Relaxed surfaces of GeGaRu4Al4 (Pmma)

Miller indices refer to the conventional cell with roughly a = 4.4 Å, b = 4.4 Å, c = 14.2 Å. A slab's termination, or an adsorbate's site, needn't be the most stable one. Unless it was free, the lattice is the bulk crystal's, which may come from another functional.

A (001) slab (8 Al, 2 Ga, 2 Ge and 8 Ru atoms), relaxed in RPBE:
20
Lattice="4.4299 0 0 0 4.4363 0 0 0 27.346" pbc="T T F"
Ga 2.215 1.109 7.276
Ge 0 3.327 7.255
Ru 0 1.109 8.549
Ru 2.215 3.327 8.551
Al 2.215 1.109 10.112
Al 0 3.327 10.119
Ru 0 1.109 11.611
Ru 2.215 3.327 11.611
Al 2.215 1.109 12.887
Al 0 3.327 12.892
Al 0 1.109 14.454
Al 2.215 3.327 14.459
Ru 2.215 1.109 15.735
Ru 0 3.327 15.735
Al 0 1.109 17.227
Al 2.215 3.327 17.234
Ru 2.215 1.109 18.795
Ru 0 3.327 18.797
Ge 0 1.109 20.091
Ga 2.215 3.327 20.07

A (001) slab with H added as an adsorbate (16 Al, 4 Ga, 4 Ge, 1 H and 16 Ru atoms), relaxed in RPBE with the first 28 atoms held:
41
Lattice="4.4299 4.4363 0 -4.4299 4.4363 0 0 0 27.346" pbc="T T F"
Ge 0 3.327 6.005
Ga -2.215 5.545 6.026
Ga 2.215 5.545 6.026
Ge 0 7.764 6.005
Ru 0 1.109 7.299
Ru -2.215 3.327 7.301
Ru 2.215 3.327 7.301
Ru 0 5.545 7.299
Al 0 3.327 8.869
Al -2.215 5.545 8.862
Al 2.215 5.545 8.862
Al 0 7.764 8.869
Ru 0 1.109 10.361
Ru -2.215 3.327 10.361
Ru 2.215 3.327 10.361
Ru 0 5.545 10.361
Al 0 3.327 11.642
Al -2.215 5.545 11.637
Al 2.215 5.545 11.637
Al 0 7.764 11.642
Al 0 1.109 13.204
Al -2.215 3.327 13.209
Al 2.215 3.327 13.209
Al 0 5.545 13.204
Ru 0 3.327 14.485
Ru -2.215 5.545 14.485
Ru 2.215 5.545 14.485
Ru 0 7.764 14.485
Al 0 1.109 15.967
Al -2.215 3.327 15.978
Al 2.215 3.327 15.978
Al 0 5.545 15.975
Ru 0 3.308 17.569
Ru -2.234 5.545 17.568
Ru 2.234 5.545 17.568
Ru 0 7.782 17.569
Ga -2.215 3.327 18.792
Ga 2.215 3.327 18.792
Ge 0 5.545 18.81
Ge 0 1.109 18.885
H 0 1.109 20.442

A (001) slab with H added as an adsorbate (16 Al, 4 Ga, 4 Ge, 1 H and 16 Ru atoms), relaxed in RPBE with the first 28 atoms held:
41
Lattice="4.4299 4.4363 0 -4.4299 4.4363 0 0 0 27.346" pbc="T T F"
Ge 0 3.327 6.005
Ga -2.215 5.545 6.026
Ga 2.215 5.545 6.026
Ge 0 7.764 6.005
Ru 0 1.109 7.299
Ru -2.215 3.327 7.301
Ru 2.215 3.327 7.301
Ru 0 5.545 7.299
Al 0 3.327 8.869
Al -2.215 5.545 8.862
Al 2.215 5.545 8.862
Al 0 7.764 8.869
Ru 0 1.109 10.361
Ru -2.215 3.327 10.361
Ru 2.215 3.327 10.361
Ru 0 5.545 10.361
Al 0 3.327 11.642
Al -2.215 5.545 11.637
Al 2.215 5.545 11.637
Al 0 7.764 11.642
Al 0 1.109 13.204
Al -2.215 3.327 13.209
Al 2.215 3.327 13.209
Al 0 5.545 13.204
Ru 0 3.327 14.485
Ru -2.215 5.545 14.485
Ru 2.215 5.545 14.485
Ru 0 7.764 14.485
Al 0 1.109 15.953
Al -2.215 3.327 15.985
Al 2.215 3.327 16.014
Al 0 5.545 15.953
Ru 0.021 3.327 17.565
Ru 2.215 5.526 17.565
Ru -2.215 5.565 17.565
Ru -0.021 7.764 17.565
Ge 0 1.109 18.738
Ge 0 5.545 18.738
Ga -2.215 3.327 18.792
Ga 2.215 3.327 19.065
H 2.215 3.327 20.636

A (001) slab with CO added as an adsorbate (16 Al, 1 C, 4 Ga, 4 Ge, 1 O and 16 Ru atoms), relaxed in RPBE with the first 28 atoms held:
42
Lattice="4.4299 4.4363 0 -4.4299 4.4363 0 0 0 27.346" pbc="T T F"
Ge 0 3.327 6.005
Ga -2.215 5.545 6.026
Ga 2.215 5.545 6.026
Ge 0 7.764 6.005
Ru 0 1.109 7.299
Ru -2.215 3.327 7.301
Ru 2.215 3.327 7.301
Ru 0 5.545 7.299
Al 0 3.327 8.869
Al -2.215 5.545 8.862
Al 2.215 5.545 8.862
Al 0 7.764 8.869
Ru 0 1.109 10.361
Ru -2.215 3.327 10.361
Ru 2.215 3.327 10.361
Ru 0 5.545 10.361
Al 0 3.327 11.642
Al -2.215 5.545 11.637
Al 2.215 5.545 11.637
Al 0 7.764 11.642
Al 0 1.109 13.204
Al -2.215 3.327 13.209
Al 2.215 3.327 13.209
Al 0 5.545 13.204
Ru 0 3.327 14.485
Ru -2.215 5.545 14.485
Ru 2.215 5.545 14.485
Ru 0 7.764 14.485
Al 0.021 5.57 15.949
Al -0.011 1.101 15.984
Al -2.234 3.31 15.98
Al 2.224 3.338 16.009
Ru 0.003 3.33 17.495
Ru -2.218 5.552 17.494
Ru 2.242 5.525 17.624
Ru -0.026 7.795 17.623
Ge -0.024 5.528 18.69
Ga -2.202 3.346 18.754
Ge 0.064 1.179 18.926
Ga 2.172 3.289 18.992
C 1.156 2.254 20.659
O 1.117 2.179 21.831

A (001) slab with CO added as an adsorbate (16 Al, 1 C, 4 Ga, 4 Ge, 1 O and 16 Ru atoms), relaxed in RPBE with the first 28 atoms held:
42
Lattice="4.4299 4.4363 0 -4.4299 4.4363 0 0 0 27.346" pbc="T T F"
Ge 0 3.327 6.005
Ga -2.215 5.545 6.026
Ga 2.215 5.545 6.026
Ge 0 7.764 6.005
Ru 0 1.109 7.299
Ru -2.215 3.327 7.301
Ru 2.215 3.327 7.301
Ru 0 5.545 7.299
Al 0 3.327 8.869
Al -2.215 5.545 8.862
Al 2.215 5.545 8.862
Al 0 7.764 8.869
Ru 0 1.109 10.361
Ru -2.215 3.327 10.361
Ru 2.215 3.327 10.361
Ru 0 5.545 10.361
Al 0 3.327 11.642
Al -2.215 5.545 11.637
Al 2.215 5.545 11.637
Al 0 7.764 11.642
Al 0 1.109 13.204
Al -2.215 3.327 13.209
Al 2.215 3.327 13.209
Al 0 5.545 13.204
Ru 0 3.327 14.485
Ru -2.215 5.545 14.485
Ru 2.215 5.545 14.485
Ru 0 7.764 14.485
Al 0 1.109 15.966
Al -2.214 3.327 15.983
Al 2.215 3.327 15.978
Al 0.001 5.545 15.966
Ru 0.007 3.327 17.559
Ru 2.216 5.539 17.559
Ru -2.214 5.552 17.559
Ru -0.006 7.763 17.559
Ge 0.001 1.109 18.812
Ga -2.214 3.327 18.834
Ga 2.216 3.327 18.83
Ge 0.001 5.545 18.812
C 2.213 3.323 20.98
O 2.208 3.318 22.128
